Relaxed point defects in BeCdSi2P4 (I-4)

Each is one defect in a periodic cell, named by the atoms that it adds and removes. Nearby atoms may have rearranged, and its site needn't be the most stable one. Unless it was free, the lattice is the bulk crystal's, which may come from another functional.

Ge in place of one Be atom (Be5Cd6GeP24Si12, charge +2), relaxed in HSE06:
48
Lattice="2.6878 -8.0634 -5.2333 2.6878 8.0634 -5.2333 8.0634 -2.6878 5.2333" pbc="T T T"
Cd 5.321 -2.747 -7.802
P 6.87 -4.122 -6.424
P 3.907 -1.258 -6.412
P 9.261 -1.256 -6.423
P 6.851 1.268 -6.401
P 3.881 4.127 -6.423
Si 5.415 -5.343 -5.191
Be 2.699 -2.693 -5.237
Be 8.051 -2.678 -5.215
Si 5.377 0.001 -5.225
Be 2.69 2.674 -5.234
P 4.129 1.487 -4.051
P 6.629 -6.862 -4.045
P 4.126 -3.891 -4.043
P 9.499 -3.895 -4.047
P 6.62 -1.477 -4.04
P 9.489 1.471 -4.043
P 6.615 3.886 -4.044
P 11.942 -1.39 -3.946
P 4.176 6.764 -3.939
Cd 2.743 -0.063 -2.688
Si 5.395 -8.008 -2.572
Cd 8.062 -5.375 -2.624
Cd 2.736 -5.33 -2.574
Si 5.387 -2.691 -2.614
Si 10.726 -2.734 -2.573
Cd 8.063 -0.019 -2.626
Si 5.373 2.681 -2.612
P 1.31 1.482 -1.302
P 9.447 3.886 -1.305
P 9.552 -6.811 -1.204
P 6.589 -3.948 -1.202
P 4.177 -1.438 -1.197
P 9.544 -1.431 -1.195
P 6.587 1.421 -1.21
Si 8.034 -8.021 -0.053
Be 5.385 -5.358 0.005
Si 2.719 -2.722 -0.049
Si 8.064 -2.695 -0.028
Be 5.378 -0.001 -0.006
Si 8.016 2.655 0.028
P 9.318 -4.17 1.159
P 6.811 -1.223 1.161
P 9.313 1.199 1.177
Cd 5.318 -2.634 2.549
Si 8.107 -5.399 2.568
Si 8.02 0.012 2.573
Ge 8.065 -2.689 5.228

Ge in place of one Be atom (Be5Cd6GeP24Si12, charge +1, atomic moments summing to 0.4 μB), relaxed in HSE06:
48
Lattice="2.6878 -8.0634 -5.2333 2.6878 8.0634 -5.2333 8.0634 -2.6878 5.2333" pbc="T T T"
Ge 5.394 0.007 -10.37
Cd 5.331 -2.734 -7.824
P 6.877 -4.116 -6.438
P 3.901 -1.239 -6.442
P 9.276 -1.245 -6.416
P 6.857 1.247 -6.444
P 3.893 4.12 -6.416
Si 5.414 -5.342 -5.219
Be 2.695 -2.681 -5.248
Be 8.061 -2.672 -5.231
Si 5.38 0.006 -5.245
Be 2.689 2.681 -5.227
P 6.621 -6.865 -4.055
P 4.132 -3.888 -4.056
P 9.493 -3.887 -4.052
P 6.625 -1.473 -4.056
P 11.854 -1.317 -3.951
P 4.128 1.475 -4.048
P 9.443 1.517 -4.041
P 6.68 3.835 -4.048
P 4.268 6.669 -3.96
Cd 2.73 -0.065 -2.662
Si 5.405 -8.058 -2.597
Cd 8.064 -5.382 -2.632
Cd 2.722 -5.339 -2.597
Si 5.394 -2.688 -2.628
Si 10.702 -2.69 -2.585
Cd 8.058 -0.01 -2.626
Si 5.388 2.674 -2.622
P 1.299 1.5 -1.304
P 9.472 3.888 -1.283
P 9.537 -6.808 -1.187
P 6.593 -3.944 -1.213
P 4.185 -1.459 -1.199
P 9.521 -1.428 -1.175
P 6.577 1.419 -1.199
Si 7.989 -7.984 -0.012
Be 5.39 -5.371 -0.02
Si 2.772 -2.782 -0.024
Si 8.049 -2.692 -0.01
Be 5.371 -0.007 -0.005
Si 8.023 2.67 0.014
P 9.309 -4.172 1.168
P 6.797 -1.216 1.177
P 9.295 1.207 1.179
Si 8.092 -5.4 2.585
Cd 5.331 -2.652 2.578
Si 8.017 0.021 2.59

Ge in place of one Be atom (Be5Cd6GeP24Si12), relaxed in HSE06:
48
Lattice="2.6878 -8.0634 -5.2333 2.6878 8.0634 -5.2333 8.0634 -2.6878 5.2333" pbc="T T T"
Ge 5.453 0.052 -10.213
Si 8.093 -0.053 -7.867
Cd 5.332 -2.726 -7.843
P 6.89 -4.101 -6.454
P 3.889 -1.22 -6.47
P 6.859 1.221 -6.49
P 9.286 -1.233 -6.417
P 3.908 4.103 -6.413
Si 5.418 -5.334 -5.256
Si 5.38 0.01 -5.267
Be 8.071 -2.661 -5.244
Si 10.628 0.118 -5.223
Be 2.687 2.687 -5.216
Si 5.518 5.21 -5.247
P 6.605 -6.873 -4.072
P 4.135 -3.889 -4.073
P 9.482 -3.879 -4.057
P 6.627 -1.468 -4.071
P 4.131 1.464 -4.046
P 9.408 1.558 -4.032
P 6.749 3.786 -4.047
P 4.353 6.551 -3.979
P 11.745 -1.247 -3.941
Cd 8.059 -5.393 -2.652
Cd 2.706 -5.358 -2.63
Si 5.4 -2.69 -2.644
Si 10.664 -2.647 -2.59
Cd 2.717 -0.068 -2.642
Cd 8.055 -0.006 -2.624
Si 5.402 2.673 -2.634
Cd 8.043 5.383 -2.609
P 1.302 1.531 -1.321
P 9.52 -6.803 -1.18
P 6.596 -3.945 -1.224
P 4.192 -1.481 -1.207
P 6.573 1.425 -1.193
P 9.529 3.912 -1.225
P 9.493 -1.427 -1.145
Be 5.395 -5.392 -0.053
Be 10.75 -5.359 -0.027
Si 8.027 -2.689 0.016
Be 5.365 -0.012 -0.008
Si 8.035 2.697 -0.004
P 9.299 -4.177 1.179
P 6.773 -1.211 1.197
P 9.274 1.22 1.174
Si 8.079 -5.395 2.612
Si 8.016 0.031 2.595

Rh in place of one Be atom (Be5Cd6P24RhSi12, charge +1), relaxed in r2SCAN:
48
Lattice="2.6878 -8.0634 -5.2333 2.6878 8.0634 -5.2333 8.0634 -2.6878 5.2333" pbc="T T T"
Cd 5.352 -2.686 -7.855
P 9.281 -1.247 -6.471
P 6.92 -4.037 -6.443
P 3.896 -1.26 -6.424
P 6.839 1.257 -6.413
P 3.892 4.087 -6.435
Si 5.478 -5.249 -5.207
Be 2.694 -2.67 -5.205
Be 8.099 -2.639 -5.232
Si 5.359 0 -5.231
P 9.488 -3.908 -4.062
P 12.04 -1.486 -4.067
P 9.5 1.423 -4.056
P 4.085 6.854 -4.054
P 6.635 -6.822 -4.037
P 4.138 -3.873 -4.016
P 6.614 -1.469 -4.046
P 4.09 1.468 -4.015
P 6.634 3.881 -4.018
Si 5.36 -8.025 -2.638
Cd 2.713 -5.382 -2.634
Cd 8.071 -5.362 -2.602
Si 5.39 -2.673 -2.596
Si 10.762 -2.72 -2.637
Cd 2.65 -0.022 -2.577
Cd 8.053 -0.017 -2.617
Si 10.744 2.624 -2.64
Si 5.361 2.68 -2.604
P 9.566 -6.79 -1.192
P 6.592 -3.939 -1.182
P 4.157 -1.443 -1.176
P 9.549 -1.445 -1.218
P 6.512 1.356 -1.202
P 9.434 3.788 -1.171
P 1.321 1.59 -1.14
Si 8.08 -8.063 -0.065
Be 5.39 -5.385 -0.009
Si 2.684 -2.713 -0.028
Si 8.074 -2.69 -0.01
Be 5.341 -0.028 0.033
Be 10.741 -0.02 -0.003
Si 7.951 2.592 -0.003
P 9.291 -4.168 1.219
P 6.838 -1.219 1.205
P 9.316 1.213 1.178
Cd 5.405 -2.683 2.615
Si 8.078 0.03 2.609
Rh 8.074 -2.694 4.999

Rh in place of one Be atom (Be5Cd6P24RhSi12, charge -1, atomic moments summing to 1.3 μB), relaxed in r2SCAN:
48
Lattice="2.6878 -8.0634 -5.2333 2.6878 8.0634 -5.2333 8.0634 -2.6878 5.2333" pbc="T T T"
Cd 5.36 -2.686 -7.873
P 6.914 -4.052 -6.441
P 3.895 -1.246 -6.434
P 9.3 -1.238 -6.431
P 6.856 1.243 -6.441
P 3.891 4.115 -6.426
Si 5.447 -5.297 -5.256
Be 2.691 -2.672 -5.215
Be 8.11 -2.657 -5.234
Si 5.373 0.007 -5.244
Be 8.069 2.67 -5.24
Si 5.365 5.356 -5.217
P 9.504 -3.905 -4.053
P 9.497 1.449 -4.057
P 6.62 -6.839 -4.044
P 4.146 -3.886 -4.033
P 6.623 -1.472 -4.047
P 12.012 -1.46 -4.022
P 4.108 1.465 -4.038
P 6.63 3.868 -4.043
P 4.135 6.83 -4.029
Si 5.385 -8.08 -2.623
Cd 2.698 -5.367 -2.624
Cd 8.08 -5.386 -2.619
Si 5.382 -2.677 -2.605
Si 10.752 -2.673 -2.626
Cd 2.674 -0.026 -2.6
Cd 8.06 -0.003 -2.62
Si 5.368 2.678 -2.613
Si 10.709 2.653 -2.612
P 9.56 -6.806 -1.182
P 6.593 -3.947 -1.198
P 4.158 -1.455 -1.178
P 9.523 -1.445 -1.193
P 6.518 1.367 -1.201
P 1.328 1.549 -1.21
P 9.428 3.839 -1.225
Si 8.085 -8.068 0.008
Si 8.053 -2.689 0.008
Be 5.343 -0.025 0.026
Be 10.737 0 -0.001
Si 7.991 2.632 -0.042
P 9.281 -4.174 1.217
P 6.827 -1.211 1.217
P 9.293 1.226 1.169
Cd 5.366 -2.687 2.609
Si 8.099 0.024 2.625
Rh 8.073 -2.693 5.066

Rh in place of one Be atom (Be15Cd16P64RhSi32, charge -2, atomic moments summing to 0.6 μB), relaxed in r2SCAN:
128
Lattice="0 -10.7512 -10.4666 -10.7512 0 -10.4666 10.7512 0 -10.4666" pbc="T T T"
P 1.491 -9.527 -27.405
P -1.247 -9.287 -24.99
P 4.128 -9.283 -24.979
P 1.255 -6.863 -24.985
Si -0.001 -8.071 -23.567
Si 5.372 -8.069 -23.555
Cd 8.094 -10.749 -23.473
Cd 2.662 -5.373 -23.534
Si -0.041 -2.707 -23.514
P -4.153 -9.309 -22.142
P 1.213 -9.31 -22.133
P 6.573 -9.295 -22.122
P -1.206 -6.821 -22.136
P 4.16 -6.819 -22.136
P 1.212 -3.934 -22.105
Si -2.685 -8.064 -20.936
Si 2.692 -8.066 -20.926
Si 8.023 -8.032 -20.889
Be -5.371 -5.378 -20.937
Be 0.007 -5.377 -20.933
Si 2.733 -2.729 -20.892
Rh 0.002 -0.002 -20.917
P -6.804 -9.534 -19.76
P 9.253 -9.485 -19.77
P 1.506 -1.271 -19.775
P -1.431 -9.538 -19.735
P 3.942 -9.544 -19.731
P -3.939 -6.6 -19.731
P 1.44 -6.599 -19.726
P 6.756 -6.553 -19.728
P -1.448 -4.179 -19.739
P 4.002 -4.207 -19.73
Si 8.047 -10.714 -18.365
Cd -0.004 -2.653 -18.368
Cd -5.377 -8.088 -18.304
Cd 0.003 -8.069 -18.29
Cd 5.372 -8.062 -18.291
Si -2.683 -5.385 -18.318
Si 2.707 -5.381 -18.323
Si 8.049 -5.375 -18.322
Cd 5.382 -2.696 -18.291
P -3.884 -9.51 -16.882
P 1.474 -9.514 -16.875
P 6.833 -9.523 -16.892
P -6.846 -6.621 -16.9
P -1.475 -6.622 -16.886
P 3.89 -6.627 -16.877
P 9.279 -6.647 -16.931
P -3.899 -4.134 -16.899
P 1.476 -4.109 -16.933
P 6.864 -4.131 -16.877
P -1.486 -1.229 -16.938
P 3.923 -1.235 -16.89
Si 5.359 -10.741 -15.68
Be -8.064 -8.085 -15.73
Be -2.666 -8.073 -15.681
Be 2.682 -8.063 -15.682
Be 8.063 -8.076 -15.732
Si -5.373 -5.378 -15.693
Si 0.018 -5.359 -15.719
Si 5.378 -5.379 -15.697
Si 10.738 -5.399 -15.717
Be -2.678 -2.673 -15.728
Be 2.694 -2.683 -15.732
Be 8.075 -2.696 -15.684
Si 0.002 -0.003 -15.739
Si 5.397 -0.018 -15.68
P -1.234 -9.272 -14.457
P 4.103 -9.289 -14.472
P 6.637 -6.861 -14.522
P -4.118 -6.85 -14.497
P 1.241 -6.829 -14.511
P -6.627 -3.908 -14.495
P -1.249 -3.897 -14.518
P 4.119 -3.898 -14.521
P 9.514 -3.931 -14.512
P -4.121 -1.476 -14.512
P 1.252 -1.472 -14.525
P 6.653 -1.472 -14.474
Si 5.383 -8.057 -13.094
Cd -2.659 -5.385 -13.068
Cd 2.693 -5.375 -13.084
Cd 8.06 -5.38 -13.084
Si -5.367 -2.687 -13.088
Si 0.005 -2.684 -13.101
Si 5.372 -2.7 -13.093
Cd -2.68 -0.004 -13.087
Cd 2.683 -0.001 -13.088
Si 0.044 -8.052 -13.045
Cd -8.092 -0.011 -13.006
P 4.208 -6.78 -11.678
P 6.549 -3.974 -11.676
P -4.155 -3.938 -11.668
P 1.209 -3.934 -11.67
P -6.569 -1.463 -11.655
P -1.209 -1.446 -11.667
P 4.156 -1.448 -11.675
P 1.272 -9.245 -11.629
P -1.21 -6.824 -11.636
P 9.488 -1.511 -11.631
Si 2.73 -8.021 -10.499
Be -5.371 -5.38 -10.474
Be 0.001 -5.381 -10.466
Si -2.686 -2.692 -10.46
Si 2.688 -2.694 -10.469
Si 8.032 -2.735 -10.5
Be -5.37 0.001 -10.48
Be 0.003 -0.003 -10.474
Be 5.378 -0.008 -10.48
P 1.455 -6.579 -9.272
P -1.434 -4.159 -9.261
P 3.946 -4.157 -9.266
P -3.936 -1.215 -9.264
P 1.435 -1.221 -9.267
P 6.809 -1.226 -9.293
Cd 0.008 -8.101 -7.899
Si 2.688 -5.37 -7.852
Si -8.043 -0.044 -7.898
Cd 0 -2.689 -7.823
Cd 5.381 -2.668 -7.836
Si -2.678 -0.005 -7.845
Si 2.681 -0.001 -7.845
P 1.479 -4.136 -6.419
P -1.469 -1.242 -6.409
P 3.889 -1.247 -6.416
Be 2.673 -2.685 -5.215
Si 0.004 -0.003 -5.185
P 1.238 -1.489 -3.991

Rh in place of one Be atom (Be15Cd16P64RhSi32, atomic moments summing to 0.7 μB), relaxed in r2SCAN:
128
Lattice="0 -10.7512 -10.4666 -10.7512 0 -10.4666 10.7512 0 -10.4666" pbc="T T T"
P 1.477 -9.514 -27.401
Si -0.002 -5.4 -26.184
P -1.253 -9.285 -24.992
P 4.12 -9.283 -24.984
P 1.252 -6.866 -24.986
Si -0.003 -8.075 -23.569
Cd -2.701 -5.397 -23.55
Cd 2.685 -5.394 -23.551
Si -0.021 -2.754 -23.553
Cd -8.113 -10.75 -23.486
Cd 8.11 -10.75 -23.483
P -4.157 -9.309 -22.141
P 1.208 -9.314 -22.137
P 6.58 -9.303 -22.134
P -1.214 -6.83 -22.141
P 4.164 -6.826 -22.135
P 1.215 -3.964 -22.125
Be -5.369 -10.746 -20.949
Si -2.689 -8.066 -20.93
Si 2.685 -8.071 -20.937
Be -5.376 -5.377 -20.921
Be -0.004 -5.398 -20.941
Si -2.785 -2.799 -20.924
Si 2.71 -2.722 -20.941
P -6.794 -9.514 -19.759
P 9.309 -9.522 -19.802
P 1.446 -1.234 -19.804
P -1.433 -9.537 -19.736
P 3.936 -9.544 -19.74
P -3.943 -6.6 -19.726
P 1.431 -6.605 -19.735
P 6.789 -6.574 -19.739
P -1.449 -4.192 -19.732
P 3.963 -4.18 -19.737
Si -8.058 -10.746 -18.37
Cd -0.007 -2.667 -18.353
Si 2.679 -10.75 -18.317
Cd -5.368 -8.073 -18.283
Cd -0.003 -8.069 -18.293
Cd 5.365 -8.061 -18.311
Si -2.689 -5.395 -18.306
Si 2.687 -5.38 -18.333
Cd -5.387 -2.679 -18.284
Cd 5.382 -2.69 -18.31
P -3.88 -9.507 -16.881
P 1.475 -9.507 -16.881
P 6.843 -9.514 -16.919
P -6.851 -6.615 -16.896
P -1.473 -6.626 -16.881
P 3.894 -6.617 -16.899
P 9.275 -6.639 -16.929
P -3.901 -4.136 -16.897
P 1.472 -4.112 -16.932
P 6.855 -4.134 -16.9
P -1.481 -1.235 -16.934
P 3.904 -1.237 -16.919
Si 5.366 -10.749 -15.7
Be -8.065 -8.075 -15.729
Be -2.671 -8.068 -15.679
Be 2.689 -8.058 -15.702
Be 8.064 -8.076 -15.733
Si -5.376 -5.377 -15.691
Si 0.002 -5.352 -15.715
Si 5.375 -5.375 -15.705
Be -8.079 -2.684 -15.679
Be -2.686 -2.676 -15.729
Be 2.687 -2.678 -15.734
Be 8.061 -2.695 -15.702
Si -0.001 -0.001 -15.728
P -1.227 -9.271 -14.462
P 4.101 -9.285 -14.481
P -4.122 -6.85 -14.498
P 6.629 -6.864 -14.531
P 1.26 -6.815 -14.523
P -6.63 -3.904 -14.497
P -1.255 -3.886 -14.519
P 4.12 -3.889 -14.53
P 9.488 -3.941 -14.526
P -4.123 -1.47 -14.517
P 1.252 -1.469 -14.527
P 6.648 -1.467 -14.479
Si -5.383 -8.071 -13.097
Si 5.386 -8.061 -13.097
Si 0.02 -8 -13.082
Cd -2.69 -5.357 -13.084
Cd 2.695 -5.353 -13.082
Si -5.372 -2.68 -13.095
Si 0.001 -2.676 -13.103
Si 5.362 -2.689 -13.096
Cd -2.685 0 -13.087
Cd 2.68 0.001 -13.088
P -1.219 -6.788 -11.658
P 4.224 -6.756 -11.691
P 6.523 -3.995 -11.69
P -4.167 -3.925 -11.667
P 1.211 -3.921 -11.673
P -6.584 -1.446 -11.668
P -1.21 -1.437 -11.672
P 4.154 -1.442 -11.675
P 1.309 -9.143 -11.628
P 9.439 -1.614 -11.633
Si -2.709 -8.036 -10.472
Si 2.781 -7.952 -10.457
Be -5.375 -5.377 -10.481
Be 0.004 -5.355 -10.473
Si -2.687 -2.681 -10.471
Si 2.687 -2.686 -10.464
Be 0 -0.001 -10.474
Be 5.371 -0.007 -10.483
P 1.446 -6.56 -9.263
P 3.94 -4.154 -9.261
P -1.434 -4.148 -9.271
P -3.937 -1.21 -9.272
P 1.431 -1.217 -9.267
P 6.792 -1.239 -9.29
Cd 0.003 -8.081 -7.885
Si -2.689 -5.372 -7.867
Si -2.682 -0.001 -7.851
Si 8.053 -0.002 -7.904
Si 2.687 -5.357 -7.839
Cd -0.003 -2.682 -7.827
P 1.472 -4.123 -6.416
P -1.478 -1.244 -6.415
P 3.879 -1.244 -6.415
Si -5.367 -0.003 -5.233
Si -0.002 -0.001 -5.212
P 1.226 -1.481 -3.999
Rh -0.001 -0.006 -0.221

Rh in place of one Be atom (Be15Cd16P64RhSi32, charge +2, atomic moments summing to 0.6 μB), relaxed in r2SCAN:
128
Lattice="0 -10.7512 -10.4666 -10.7512 0 -10.4666 10.7512 0 -10.4666" pbc="T T T"
P 1.48 -9.516 -27.364
P -1.257 -9.279 -24.979
P 4.128 -9.283 -24.979
P 1.256 -6.864 -24.981
Si 0.002 -8.075 -23.562
Si -5.371 -8.063 -23.546
Cd -2.684 -5.397 -23.549
P -4.162 -9.313 -22.134
P 1.216 -9.314 -22.139
P 6.577 -9.303 -22.146
P -1.208 -6.829 -22.141
P 4.166 -6.82 -22.144
P 1.218 -3.953 -22.14
Be 0.004 -5.398 -20.956
Be 5.361 -10.74 -20.949
Si -2.681 -8.071 -20.938
Si 2.689 -8.064 -20.945
Si -8.03 -8.039 -20.898
Be -5.372 -5.376 -20.922
Si -2.717 -2.712 -20.898
Rh 0.004 -0.003 -20.887
P 9.236 -9.482 -19.754
P -1.429 -4.176 -19.751
P 1.522 -1.271 -19.754
P -6.799 -9.553 -19.749
P -1.426 -9.536 -19.743
P 3.94 -9.532 -19.745
P -3.94 -6.596 -19.748
P 1.434 -6.596 -19.748
P 6.773 -6.563 -19.734
P 3.985 -4.19 -19.736
Si -8.024 -10.74 -18.287
Si 2.684 -10.747 -18.334
Cd -10.709 -8.064 -18.312
Cd -5.363 -8.067 -18.305
Cd 0 -8.061 -18.312
Cd 5.353 -8.055 -18.31
Si -2.695 -5.38 -18.323
Si 2.693 -5.383 -18.342
Cd -0.038 -2.685 -18.313
Si -2.723 -0.008 -18.287
P -3.884 -9.509 -16.907
P 1.479 -9.503 -16.906
P 6.821 -9.492 -16.888
P -6.848 -6.626 -16.909
P -1.472 -6.613 -16.908
P 3.889 -6.615 -16.892
P 9.262 -6.642 -16.927
P -3.898 -4.123 -16.91
P 1.494 -4.109 -16.928
P 6.867 -4.135 -16.893
P 3.935 -1.257 -16.889
P -1.475 -1.235 -16.898
Si -5.349 -10.741 -15.692
Be -8.052 -8.062 -15.712
Be -2.686 -8.054 -15.724
Be 2.679 -8.061 -15.713
Be 8.058 -8.071 -15.71
Si -10.737 -5.401 -15.72
Si -5.372 -5.376 -15.71
Si -0.01 -5.351 -15.72
Si 5.378 -5.376 -15.704
Be -2.691 -2.689 -15.711
Be 2.702 -2.681 -15.711
Si 0.003 0 -15.686
P -1.247 -9.273 -14.527
P 4.107 -9.264 -14.492
P 6.623 -6.857 -14.513
P -4.117 -6.846 -14.521
P 1.262 -6.82 -14.524
P -6.628 -3.907 -14.52
P -1.25 -3.888 -14.514
P 4.135 -3.896 -14.513
P 9.496 -3.932 -14.524
P -4.123 -1.469 -14.514
P 1.263 -1.474 -14.514
P 6.649 -1.489 -14.494
Cd -2.685 -10.714 -13.09
Si -5.378 -8.054 -13.109
Si -0.028 -8.026 -13.124
Cd -8.055 -5.392 -13.102
Cd -2.693 -5.359 -13.101
Cd 2.687 -5.352 -13.082
Si -10.718 -2.725 -13.126
Si -5.367 -2.698 -13.109
Si 0.002 -2.675 -13.095
Si 5.374 -2.686 -13.079
Cd -8.061 -0.037 -13.09
Cd -2.69 -0.001 -13.08
Cd 2.693 0.001 -13.081
P 1.227 -9.285 -11.695
P -1.213 -6.798 -11.673
P 4.162 -6.8 -11.678
P -4.161 -3.931 -11.676
P 1.212 -3.92 -11.673
P 6.593 -3.949 -11.677
P 9.53 -1.467 -11.696
P -6.572 -1.448 -11.68
P -1.21 -1.436 -11.672
P 4.166 -1.437 -11.667
Si -2.746 -7.989 -10.503
Be -5.371 -5.377 -10.497
Be 0.004 -5.352 -10.489
Si -7.998 -2.764 -10.505
Si -2.682 -2.687 -10.479
Si 2.687 -2.68 -10.47
Be -5.353 -0.012 -10.483
Be 0.004 0 -10.481
P 1.435 -6.576 -9.284
P -1.428 -4.156 -9.281
P 3.945 -4.157 -9.282
P -3.933 -1.221 -9.278
P 1.432 -1.215 -9.275
P 6.805 -1.199 -9.281
Si -2.688 -5.367 -7.874
Si 2.699 -5.37 -7.857
Si -2.679 -0.002 -7.869
Cd -5.35 -2.695 -7.846
Cd 0.004 -2.689 -7.846
Cd 5.365 -2.684 -7.838
P 1.477 -4.137 -6.441
P -1.475 -1.247 -6.44
P 3.89 -1.24 -6.44
Be 2.695 -2.698 -5.258
Si 0.003 -0.001 -5.254
Be -2.671 -2.691 -5.247
Si 5.356 -0.008 -5.225
P 1.255 -1.48 -4.061

Rh in place of one Be atom (Be5Cd6P24RhSi12, charge +3), relaxed in HSE06:
48
Lattice="2.6878 -8.0634 -5.2333 2.6878 8.0634 -5.2333 8.0634 -2.6878 5.2333" pbc="T T T"
Rh 5.38 0.006 -10.342
Cd 5.319 -2.713 -7.804
P 6.861 -4.121 -6.423
P 9.263 -1.272 -6.413
P 3.904 -1.248 -6.406
P 6.845 1.236 -6.373
P 3.863 4.078 -6.428
Si 5.387 -5.354 -5.175
Be 2.699 -2.68 -5.241
Be 8.033 -2.669 -5.21
Si 5.359 -0.01 -5.194
P 6.625 -6.867 -4.038
P 4.096 -3.893 -4.035
P 9.492 -3.885 -4.03
P 6.611 -1.482 -4.023
P 11.916 -1.42 -4.005
P 4.095 1.473 -4.009
P 9.464 1.475 -4.009
P 6.645 3.861 -4.007
P 4.181 6.76 -4.002
Si 5.377 -8.033 -2.59
Cd 2.746 -5.388 -2.592
Cd 8.05 -5.37 -2.618
Si 5.378 -2.706 -2.618
Si 10.71 -2.718 -2.557
Cd 2.69 -0.065 -2.635
Cd 8.034 -0.016 -2.599
Si 5.366 2.669 -2.601
P 9.561 -6.806 -1.194
P 6.571 -3.962 -1.189
P 4.164 -1.453 -1.191
P 9.519 -1.429 -1.177
P 1.175 1.428 -1.185
P 6.584 1.441 -1.17
P 9.582 3.933 -1.169
Si 8.012 -7.99 -0.068
Si 2.732 -2.776 -0.068
Be 5.388 -5.378 -0.006
Si 8.046 -2.703 -0.026
Be 5.363 -0.005 -0.006
Be 10.734 -0.033 0.015
Si 8.034 2.677 0.074
P 9.315 -4.163 1.159
P 6.783 -1.242 1.163
P 9.33 1.185 1.207
Si 8.125 -5.398 2.562
Cd 5.361 -2.663 2.609
Si 7.991 -0.006 2.56

Rh in place of one Be atom (Be5Cd6P24RhSi12, charge +2, atomic moments summing to 0.7 μB), relaxed in HSE06:
48
Lattice="2.6878 -8.0634 -5.2333 2.6878 8.0634 -5.2333 8.0634 -2.6878 5.2333" pbc="T T T"
Cd 5.323 -2.712 -7.815
P 6.883 -4.086 -6.424
P 3.896 -1.256 -6.402
P 9.269 -1.263 -6.432
P 6.837 1.244 -6.379
P 3.868 4.085 -6.421
Si 5.432 -5.306 -5.175
Be 2.692 -2.68 -5.218
Be 8.059 -2.658 -5.216
Si 5.353 -0.007 -5.197
P 6.631 -6.853 -4.031
P 4.111 -3.883 -4.019
P 9.479 -3.894 -4.039
P 6.609 -1.484 -4.029
P 11.979 -1.454 -4.01
P 9.478 1.446 -4.03
P 4.085 1.473 -4.005
P 6.632 3.866 -4.009
P 4.131 6.806 -4.002
Si 5.368 -8.025 -2.597
Cd 2.733 -5.377 -2.593
Cd 8.058 -5.371 -2.603
Si 5.381 -2.695 -2.6
Si 10.732 -2.73 -2.587
Cd 2.669 -0.051 -2.604
Cd 8.039 -0.023 -2.605
Si 5.36 2.671 -2.595
P 9.56 -6.803 -1.186
P 6.577 -3.955 -1.179
P 4.158 -1.451 -1.178
P 9.53 -1.443 -1.193
P 6.547 1.397 -1.181
P 1.254 1.523 -1.165
P 9.493 3.839 -1.168
Si 8.049 -8.034 -0.058
Be 5.386 -5.383 0
Si 2.702 -2.743 -0.043
Si 8.057 -2.702 -0.011
Be 5.352 -0.019 0.017
Be 10.732 -0.032 0.009
Si 7.982 2.631 0.051
P 9.302 -4.171 1.191
P 6.806 -1.233 1.186
P 9.32 1.191 1.195
Si 8.088 -5.421 2.579
Cd 5.373 -2.674 2.612
Si 8.026 0.009 2.586
Rh 8.067 -2.693 5.192

Rh in place of one Be atom (Be5Cd6P24RhSi12, charge +1), relaxed in HSE06:
48
Lattice="2.6878 -8.0634 -5.2333 2.6878 8.0634 -5.2333 8.0634 -2.6878 5.2333" pbc="T T T"
Cd 5.351 -2.686 -7.858
P 9.277 -1.244 -6.477
P 6.929 -4.031 -6.449
P 3.896 -1.262 -6.418
P 6.841 1.255 -6.408
P 3.886 4.091 -6.435
Si 5.494 -5.237 -5.201
Be 2.695 -2.671 -5.202
Be 8.102 -2.638 -5.235
Si 5.357 0.002 -5.222
P 9.486 -3.904 -4.059
P 12.051 -1.497 -4.078
P 9.5 1.424 -4.062
P 4.073 6.862 -4.068
P 6.634 -6.823 -4.036
P 4.139 -3.87 -4.015
P 6.617 -1.475 -4.05
P 4.087 1.473 -4.015
P 6.634 3.885 -4.019
Si 5.35 -8.024 -2.643
Cd 2.711 -5.383 -2.634
Cd 8.069 -5.362 -2.595
Si 5.389 -2.668 -2.594
Si 10.77 -2.725 -2.639
Cd 2.647 -0.016 -2.574
Cd 8.054 -0.022 -2.619
Si 10.74 2.625 -2.641
Si 5.365 2.68 -2.606
P 9.571 -6.794 -1.187
P 6.588 -3.933 -1.178
P 4.158 -1.439 -1.173
P 9.557 -1.448 -1.22
P 6.506 1.349 -1.204
P 9.425 3.766 -1.159
P 1.326 1.606 -1.122
Si 8.082 -8.069 -0.067
Be 5.387 -5.382 -0.008
Si 2.682 -2.711 -0.031
Si 8.077 -2.688 -0.007
Be 5.339 -0.026 0.037
Be 10.742 -0.021 -0.005
Si 7.935 2.581 0.007
P 9.294 -4.17 1.217
P 6.84 -1.213 1.204
P 9.316 1.208 1.174
Cd 5.41 -2.685 2.616
Si 8.083 0.028 2.614
Rh 8.07 -2.697 4.97

Rh in place of one Be atom (Be5Cd6P24RhSi12, atomic moments summing to 0.7 μB), loosely relaxed in HSE06:
48
Lattice="2.6878 -8.0634 -5.2333 2.6878 8.0634 -5.2333 8.0634 -2.6878 5.2333" pbc="T T T"
Cd 5.353 -2.673 -7.871
P 6.911 -4.047 -6.446
P 3.89 -1.249 -6.419
P 9.28 -1.241 -6.447
P 6.84 1.239 -6.428
P 3.894 4.083 -6.411
Si 5.477 -5.258 -5.197
Be 2.683 -2.667 -5.195
Be 8.097 -2.654 -5.235
Si 5.362 0.002 -5.221
Be 8.061 2.671 -5.23
Si 5.383 5.325 -5.224
P 11.982 -1.467 -4.072
P 4.129 6.824 -4.078
P 6.633 -6.835 -4.027
P 4.133 -3.872 -4.009
P 9.471 -3.909 -4.042
P 6.617 -1.484 -4.045
P 4.088 1.465 -4.017
P 9.474 1.457 -4.034
P 6.639 3.854 -4.015
Si 5.362 -8.061 -2.638
Cd 2.689 -5.395 -2.64
Cd 8.063 -5.376 -2.584
Si 5.384 -2.675 -2.588
Si 10.746 -2.701 -2.63
Cd 2.657 -0.019 -2.563
Cd 8.046 -0.022 -2.608
Si 10.721 2.631 -2.589
Si 5.362 2.665 -2.598
Cd 8.075 5.355 -2.589
P 9.544 -6.797 -1.155
P 6.582 -3.94 -1.17
P 4.156 -1.459 -1.16
P 9.53 -1.456 -1.191
P 6.502 1.346 -1.182
P 1.341 1.579 -1.125
P 9.4 3.767 -1.144
Si 8.044 -8.049 -0.005
Si 8.057 -2.695 0.027
Be 10.73 -0.021 0.01
Si 7.938 2.575 0.033
Be 5.337 -0.04 0.05
P 9.28 -4.177 1.247
P 6.825 -1.22 1.242
P 9.298 1.188 1.209
Si 8.073 0.013 2.67
Rh 8.059 -2.708 5.022
